Relaxed structures: Fm-3m Pt(100) on R-3 Pd20Te7(01-12)

12 cells of Pt(100) on 1 of Pd20Te7(01-12), with [010] along [01-1-1]; the film is strained by +0.6% and −0.7% in the plane and +0.2% along its normal. The learned potential PET-MAD placed the film on the substrate, for up to three pairs of terminations. DFT then relaxed up to 6 Å on each side of the interface, with the rest of the substrate held and the rest of the film rigid, and the same atoms of each slab alone.

The interface (Pd60Pt72Te21), relaxed in r2SCAN+rVV10:
153
Lattice="7.8188 0 0 0 11.8794 0 0 0 38.4" pbc="T T F"
Te 0.153 4.995 6.529
Te 1.638 9.397 6.885
Pd 5.575 3.742 7.051
Pd 6.882 10.254 7.122
Pd 2.67 4.21 7.183
Pd 1.182 0.109 7.329
Te 3.232 1.69 7.347
Pd 6.714 7.321 7.503
Pd 1.71 6.833 7.816
Pd 4.065 8.57 7.815
Pd 5.75 1.031 7.889
Pd 0.402 2.693 7.956
Te 4.406 5.993 8.12
Pd 6.856 5.026 9.106
Te 5.374 10.419 9.149
Pd 2.744 10.622 9.181
Pd 0.379 9.119 9.257
Pd 4.317 3.093 9.425
Pd 7.589 0.016 9.63
Pd 1.777 4.607 9.706
Pd 2.172 1.433 9.879
Te 6.805 2.538 10.127
Pd 5.705 7.93 10.131
Pd 2.826 7.884 10.242
Te 0.393 6.821 10.45
Pd 4.875 0.597 10.767
Pd 4.671 5.419 10.862
Te 1.391 10.92 11.454
Te 2.824 3.399 11.734
Pd 6.715 9.994 11.713
Pd 7.5 4.553 11.815
Pd 3.888 10.062 11.766
Pd 2.145 5.94 12.21
Pd 7.698 1.238 12.252
Pd 5.289 2.739 12.533
Te 4.271 7.528 12.526
Pd 2.765 0.922 12.74
Pd 6.987 7.282 12.699
Pd 1.721 8.669 12.932
Te 5.408 0 13.392
Pd 1.275 3.21 13.853
Pd 0.231 10.957 14.044
Pd 3.828 4.597 14.085
Te 6.544 4.351 14.259
Pd 5.526 9.14 14.252
Pd 3.117 10.641 14.533
Pd 0.851 5.94 14.574
Pd 6.927 1.817 15.018
Pd 3.315 7.326 14.969
Pd 4.1 1.885 15.071
Te 0.172 8.48 15.05
Te 1.602 0.892 15.434
Pd 6.003 6.611 15.427
Pd 5.94 11.261 16.106
Te 2.6 5.026 16.314
Pd 0.105 4.014 16.612
Pd 5.048 4.093 16.73
Te 4.059 9.348 16.695
Pd 0.866 10.374 16.832
Pd 1.255 7.176 17.199
Pd 2.509 2.678 17.448
Pd 6.546 8.698 17.436
Pd 3.236 11.702 17.447
Pd 0.055 1.12 17.598
Te 5.228 1.526 17.582
Pd 4.201 6.792 17.563
Te 6.785 6.02 18.002
Pd 2.52 9.043 18.804
Pd 6.593 3.297 18.993
Pd 1.143 4.856 19.346
Pd 3.927 4.197 19.548
Pd 1.395 11.456 19.552
Pd 3.551 1.512 19.7
Te 1.077 2.262 19.808
Pd 5.15 8.158 19.846
Te 7.015 10.107 19.803
Te 3.01 6.614 19.949
Pd 0.315 7.534 19.938
Pd 6.251 0.871 20.072
Pd 4.19 10.802 20.109
Pd 6.19 5.499 20.381
Pt 2.37 3.312 21.865
Pt 6.192 3.259 21.961
Pt 0.378 9.304 22.039
Pt 0.347 1.248 22.052
Pt 0.403 5.279 22.095
Pt 4.209 5.3 22.128
Pt 2.338 11.193 22.095
Pt 4.304 1.274 22.161
Pt 2.204 7.351 22.198
Pt 6.245 7.362 22.243
Pt 4.194 9.184 22.206
Pt 6.155 11.128 22.182
Pt 2.301 1.35 24.027
Pt 0.36 3.294 23.998
Pt 4.243 3.293 24.022
Pt 6.229 1.357 24.063
Pt 2.278 5.233 24.057
Pt 6.219 5.238 24.051
Pt 0.34 7.257 24.143
Pt 4.237 7.254 24.122
Pt 2.25 9.267 24.15
Pt 0.357 11.247 24.065
Pt 4.224 11.225 24.137
Pt 6.214 9.25 24.154
Pt 4.25 1.343 26.032
Pt 0.341 1.351 26.014
Pt 2.296 3.291 26.025
Pt 6.203 3.305 26.028
Pt 0.34 5.25 26.036
Pt 4.245 5.257 26.01
Pt 6.212 11.255 26.031
Pt 2.292 7.24 26.053
Pt 6.193 7.237 26.052
Pt 4.245 9.245 26.068
Pt 0.332 9.252 26.074
Pt 2.278 11.257 26.056
Pt 2.291 1.324 27.988
Pt 6.201 1.324 27.988
Pt 0.337 3.304 27.988
Pt 4.246 3.304 27.988
Pt 2.291 5.284 27.988
Pt 6.201 5.284 27.988
Pt 0.337 7.264 27.988
Pt 4.246 7.264 27.988
Pt 2.291 9.243 27.988
Pt 6.201 9.243 27.988
Pt 0.337 11.223 27.988
Pt 4.246 11.223 27.988
Pt 0.338 1.323 29.95
Pt 4.247 1.323 29.95
Pt 2.292 3.303 29.95
Pt 6.202 3.303 29.95
Pt 0.338 5.282 29.95
Pt 4.247 5.282 29.95
Pt 2.292 7.262 29.95
Pt 6.202 7.262 29.95
Pt 0.338 9.242 29.95
Pt 4.247 9.242 29.95
Pt 2.292 11.222 29.95
Pt 6.202 11.222 29.95
Pt 2.292 1.323 31.863
Pt 6.201 1.323 31.863
Pt 0.337 3.303 31.863
Pt 4.247 3.303 31.863
Pt 2.292 5.283 31.863
Pt 6.201 5.283 31.863
Pt 0.337 7.263 31.863
Pt 4.247 7.263 31.863
Pt 2.292 9.242 31.863
Pt 6.201 9.242 31.863
Pt 0.337 11.222 31.863
Pt 4.247 11.222 31.863

The strained slab of Fm-3m Pt(100) alone (Pt72), relaxed in r2SCAN+rVV10:
72
Lattice="7.8188 0 0 0 11.8794 0 0 0 23.04" pbc="T T F"
Pt 0.363 1.344 6.696
Pt 4.272 1.344 6.696
Pt 2.317 3.324 6.697
Pt 6.227 3.324 6.697
Pt 0.362 5.304 6.697
Pt 4.272 5.303 6.697
Pt 2.317 7.284 6.697
Pt 6.226 7.283 6.697
Pt 0.363 9.263 6.696
Pt 4.272 9.263 6.696
Pt 2.317 11.243 6.696
Pt 6.227 11.243 6.696
Pt 2.317 1.343 8.605
Pt 6.226 1.343 8.605
Pt 0.362 3.323 8.606
Pt 4.272 3.323 8.606
Pt 2.317 5.303 8.606
Pt 6.226 5.303 8.606
Pt 0.362 7.283 8.606
Pt 4.272 7.283 8.606
Pt 2.317 9.263 8.605
Pt 6.226 9.263 8.605
Pt 0.362 11.243 8.605
Pt 4.272 11.243 8.605
Pt 0.362 1.343 10.549
Pt 4.272 1.343 10.549
Pt 2.317 3.323 10.549
Pt 6.226 3.323 10.549
Pt 0.362 5.303 10.549
Pt 4.271 5.303 10.549
Pt 2.317 7.283 10.549
Pt 6.226 7.283 10.549
Pt 0.362 9.263 10.549
Pt 4.272 9.263 10.549
Pt 2.317 11.243 10.549
Pt 6.226 11.242 10.549
Pt 2.317 1.343 12.498
Pt 6.226 1.343 12.498
Pt 0.362 3.323 12.498
Pt 4.271 3.323 12.498
Pt 2.317 5.303 12.498
Pt 6.226 5.303 12.498
Pt 0.362 7.283 12.498
Pt 4.271 7.283 12.498
Pt 2.317 9.262 12.498
Pt 6.226 9.262 12.498
Pt 0.362 11.242 12.498
Pt 4.271 11.242 12.498
Pt 0.363 1.342 14.46
Pt 4.272 1.342 14.46
Pt 2.318 3.321 14.46
Pt 6.227 3.321 14.46
Pt 0.363 5.301 14.46
Pt 4.272 5.301 14.46
Pt 2.318 7.281 14.46
Pt 6.227 7.281 14.46
Pt 0.363 9.261 14.46
Pt 4.272 9.261 14.46
Pt 2.318 11.241 14.46
Pt 6.227 11.241 14.46
Pt 2.317 1.342 16.373
Pt 6.227 1.342 16.373
Pt 0.363 3.322 16.373
Pt 4.272 3.322 16.373
Pt 2.317 5.302 16.373
Pt 6.227 5.302 16.373
Pt 0.363 7.281 16.373
Pt 4.272 7.281 16.373
Pt 2.317 9.261 16.373
Pt 6.227 9.261 16.373
Pt 0.363 11.241 16.373
Pt 4.272 11.241 16.373

The interface (Pd60Pt72Te21), relaxed in r2SCAN+rVV10:
153
Lattice="7.8188 0 0 0 11.8794 0 0 0 38.4" pbc="T T F"
Te 1.321 11.022 6.601
Te 2.837 3.583 6.89
Pd 5.22 5.284 7.037
Pd 0.181 4.466 7.225
Pd 6.743 9.82 7.171
Pd 3.867 10.299 7.218
Te 4.48 7.787 7.442
Pd 2.418 6.141 7.474
Pd 0.041 1.414 7.552
Pd 2.87 0.985 7.855
Pd 5.25 2.65 7.858
Pd 7.118 7.147 7.934
Pd 1.672 8.762 8.057
Te 5.574 0.11 8.318
Pd 1.569 3.154 9.239
Pd 0.256 11.03 9.232
Te 6.569 4.438 9.319
Pd 3.894 4.671 9.396
Pd 5.538 9.069 9.565
Pd 0.96 5.911 9.752
Pd 3.05 10.635 9.799
Pd 3.361 7.412 9.987
Pd 6.931 1.957 10.223
Te 0.229 8.479 10.199
Pd 4.068 1.905 10.322
Te 1.62 0.926 10.577
Pd 6.087 6.548 10.859
Pd 5.947 11.323 11.105
Te 2.584 4.988 11.601
Pd 0.102 4.055 11.829
Te 4.03 9.339 11.85
Pd 5.093 4.122 11.882
Pd 0.887 10.493 11.931
Pd 3.351 0 12.326
Pd 1.085 7.178 12.367
Te 5.477 1.588 12.642
Pd 6.494 8.679 12.649
Pd 0.374 1.343 12.815
Pd 3.971 6.862 12.856
Pd 2.927 2.729 13.048
Te 6.613 5.94 13.508
Pd 2.481 9.15 13.969
Pd 1.437 5.018 14.16
Pd 5.034 10.537 14.201
Pd 6.732 3.2 14.367
Te 7.75 10.291 14.374
Pd 4.322 4.702 14.649
Pd 2.057 0 14.69
Pd 4.521 1.387 15.085
Pd 0.314 7.757 15.134
Te 1.377 2.54 15.166
Pd 5.305 7.825 15.187
Te 2.844 6.876 15.383
Pd 7.201 0.646 15.617
Pd 6.96 5.386 16.092
Te 3.851 11.062 16.54
Pd 1.458 9.932 16.642
Pd 6.345 9.963 16.599
Te 5.073 3.424 16.887
Pd 1.725 4.637 16.988
Pd 7.557 2.706 17.438
Pd 4.242 5.969 17.413
Pd 1.702 0.713 17.517
Pd 1.608 7.417 17.58
Te 6.705 7.41 17.76
Pd 5.453 0.835 17.885
Pd 4.256 8.84 17.99
Pd 3.12 2.822 18.523
Te 7.698 10.938 18.558
Pd 6.38 4.863 18.831
Pd 2.313 10.387 19.544
Te 0.859 3.584 19.663
Pd 0.817 6.15 19.752
Te 2.862 7.744 19.892
Pd 7.678 1.07 20.019
Pd 3.6 5.029 20.024
Pd 5.478 10.634 19.953
Pd 5.483 2.774 20.088
Pd 5.502 7.114 20.085
Pd 7.682 8.794 20.052
Te 3.662 0.796 20.199
Pt 5.653 4.875 21.949
Pt 5.645 0.848 22.041
Pt 1.724 0.877 22.003
Pt 7.564 2.912 21.987
Pt 1.7 4.877 22.03
Pt 1.727 8.841 22.037
Pt 7.621 10.806 21.976
Pt 3.629 2.931 22.06
Pt 7.532 6.878 22.075
Pt 5.634 8.87 22.114
Pt 3.658 10.709 22.052
Pt 3.701 6.812 22.159
Pt 3.668 0.915 24.01
Pt 7.601 0.892 23.974
Pt 1.703 2.885 24.004
Pt 5.653 2.884 23.993
Pt 3.68 4.834 24.044
Pt 7.566 4.86 23.988
Pt 1.691 6.829 24.032
Pt 7.602 8.844 24.047
Pt 1.714 10.803 24.029
Pt 5.637 10.813 24.035
Pt 5.642 6.836 24.053
Pt 3.67 8.826 24.057
Pt 1.722 0.912 25.974
Pt 5.632 0.911 25.96
Pt 3.678 2.875 25.981
Pt 7.584 2.867 25.963
Pt 1.709 4.849 25.975
Pt 5.639 4.848 25.978
Pt 3.671 6.829 25.984
Pt 7.582 6.837 25.991
Pt 1.721 8.817 25.99
Pt 5.627 8.826 25.989
Pt 3.673 10.818 25.982
Pt 7.585 10.815 25.986
Pt 3.674 0.9 27.924
Pt 7.584 0.9 27.924
Pt 1.72 2.88 27.924
Pt 5.629 2.88 27.924
Pt 3.674 4.86 27.924
Pt 7.584 4.86 27.924
Pt 1.72 6.84 27.924
Pt 5.629 6.84 27.924
Pt 3.674 8.82 27.924
Pt 7.584 8.82 27.924
Pt 1.72 10.8 27.924
Pt 5.629 10.8 27.924
Pt 1.72 0.899 29.886
Pt 5.63 0.899 29.886
Pt 3.675 2.879 29.886
Pt 7.585 2.879 29.886
Pt 1.72 4.859 29.886
Pt 5.63 4.859 29.886
Pt 3.675 6.839 29.886
Pt 7.585 6.839 29.886
Pt 1.72 8.819 29.886
Pt 5.63 8.819 29.886
Pt 3.675 10.799 29.886
Pt 7.585 10.799 29.886
Pt 3.675 0.899 31.799
Pt 7.584 0.899 31.799
Pt 1.72 2.879 31.799
Pt 5.63 2.879 31.799
Pt 3.675 4.859 31.799
Pt 7.584 4.859 31.799
Pt 1.72 6.839 31.799
Pt 5.63 6.839 31.799
Pt 3.675 8.819 31.799
Pt 7.584 8.819 31.799
Pt 1.72 10.799 31.799
Pt 5.63 10.799 31.799

The interface (Pd60Pt72Te21), relaxed in r2SCAN+rVV10:
153
Lattice="7.8188 0 0 0 11.8794 0 0 0 38.4" pbc="T T F"
Pd 6.044 0.239 6.501
Te 1.178 11.117 6.785
Te 2.873 3.631 7.148
Pd 5.202 5.297 7.21
Pd 6.805 9.594 7.234
Pd 3.806 10.341 7.34
Pd 0.192 4.473 7.465
Te 4.49 7.831 7.603
Pd 0.254 1.62 7.68
Pd 2.416 6.194 7.681
Pd 2.935 1.041 8.041
Pd 5.372 2.642 8.034
Pd 7.082 7.085 8.194
Pd 1.619 8.809 8.228
Te 5.32 0.082 8.892
Pd 0.113 11.08 9.361
Pd 1.622 3.198 9.538
Te 6.603 4.419 9.571
Pd 3.956 4.715 9.584
Pd 5.551 9.194 9.731
Pd 0.982 5.955 9.969
Pd 2.961 10.611 9.994
Pd 3.398 7.483 10.131
Pd 6.952 1.875 10.383
Te 0.219 8.493 10.402
Pd 4.067 1.952 10.554
Te 1.594 0.897 10.783
Pd 6.062 6.584 11.041
Pd 6.033 11.261 11.551
Te 2.585 4.987 11.766
Pd 0.102 4.055 12.048
Pd 5.093 4.122 12.1
Te 4.03 9.339 12.068
Pd 0.887 10.493 12.149
Pd 3.351 0 12.545
Pd 1.085 7.178 12.586
Te 5.477 1.588 12.86
Pd 6.494 8.679 12.867
Pd 0.374 1.343 13.034
Pd 3.971 6.862 13.075
Pd 2.927 2.729 13.266
Te 6.613 5.94 13.726
Pd 2.481 9.15 14.187
Pd 1.437 5.018 14.378
Pd 5.034 10.537 14.419
Pd 6.732 3.2 14.586
Te 7.75 10.291 14.593
Pd 2.057 0 14.908
Pd 4.322 4.702 14.867
Pd 0.286 7.781 15.278
Pd 4.54 1.449 15.359
Te 1.37 2.505 15.424
Pd 5.293 7.801 15.43
Te 2.786 6.894 15.627
Pd 7.187 0.64 15.837
Pd 7.049 5.404 16.341
Te 3.802 11.052 16.69
Pd 6.321 10.042 16.899
Pd 1.4 9.826 17.02
Pd 1.933 4.509 17.136
Te 5.028 3.491 17.166
Pd 7.504 2.845 17.547
Pd 1.766 0.709 17.576
Pd 4.298 6.053 17.619
Pd 1.366 7.118 17.869
Te 6.581 7.551 17.859
Pd 5.412 0.819 18.042
Pd 4.066 8.976 18.263
Pd 3.151 2.667 18.797
Te 7.679 11.178 18.868
Pd 6.526 5.045 19.116
Te 1.064 4.15 19.726
Pd 0.503 1.597 19.854
Pd 2.209 10.562 19.908
Te 2.722 7.646 20.006
Pd 0.026 8.672 19.998
Pd 5.749 2.735 20.138
Pd 3.695 4.989 20.127
Pd 5.54 10.49 20.125
Pd 5.43 7.273 20.157
Te 3.883 0.742 20.393
Pt 5.775 4.864 21.997
Pt 7.737 10.761 22
Pt 1.832 0.836 22.072
Pt 5.834 0.828 22.13
Pt 3.776 2.899 22.112
Pt 7.696 2.897 22.101
Pt 1.79 4.874 22.117
Pt 7.659 6.817 22.058
Pt 1.802 8.794 22.154
Pt 3.781 10.648 22.23
Pt 3.794 6.781 22.252
Pt 5.783 8.809 22.261
Pt 3.783 0.88 24.107
Pt 7.726 0.854 24.061
Pt 1.826 2.834 24.074
Pt 5.766 2.848 24.081
Pt 3.797 4.785 24.112
Pt 7.679 4.826 24.07
Pt 1.796 6.779 24.123
Pt 5.759 6.777 24.129
Pt 7.715 8.774 24.148
Pt 1.804 10.761 24.125
Pt 5.778 10.779 24.134
Pt 3.781 8.766 24.168
Pt 7.703 2.829 26.048
Pt 1.837 0.865 26.07
Pt 5.751 0.87 26.054
Pt 3.792 2.833 26.06
Pt 1.828 4.797 26.061
Pt 5.751 4.8 26.066
Pt 3.787 6.772 26.074
Pt 7.694 6.776 26.083
Pt 1.829 8.768 26.082
Pt 5.744 8.778 26.082
Pt 3.79 10.77 26.067
Pt 7.699 10.769 26.08
Pt 3.79 0.852 28.014
Pt 7.7 0.852 28.014
Pt 1.836 2.832 28.014
Pt 5.745 2.832 28.014
Pt 3.79 4.812 28.014
Pt 7.7 4.812 28.014
Pt 1.836 6.792 28.014
Pt 5.745 6.792 28.014
Pt 3.79 8.772 28.014
Pt 7.7 8.772 28.014
Pt 1.836 10.752 28.014
Pt 5.745 10.752 28.014
Pt 1.836 0.851 29.976
Pt 5.746 0.851 29.976
Pt 3.791 2.831 29.976
Pt 7.7 2.831 29.976
Pt 1.836 4.811 29.976
Pt 5.746 4.811 29.976
Pt 3.791 6.79 29.976
Pt 7.7 6.79 29.976
Pt 1.836 8.77 29.976
Pt 5.746 8.77 29.976
Pt 3.791 10.75 29.976
Pt 7.7 10.75 29.976
Pt 3.791 0.851 31.889
Pt 7.7 0.851 31.889
Pt 1.836 2.831 31.889
Pt 5.746 2.831 31.889
Pt 3.791 4.811 31.889
Pt 7.7 4.811 31.889
Pt 1.836 6.791 31.889
Pt 5.746 6.791 31.889
Pt 3.791 8.771 31.889
Pt 7.7 8.771 31.889
Pt 1.836 10.751 31.889
Pt 5.746 10.751 31.889
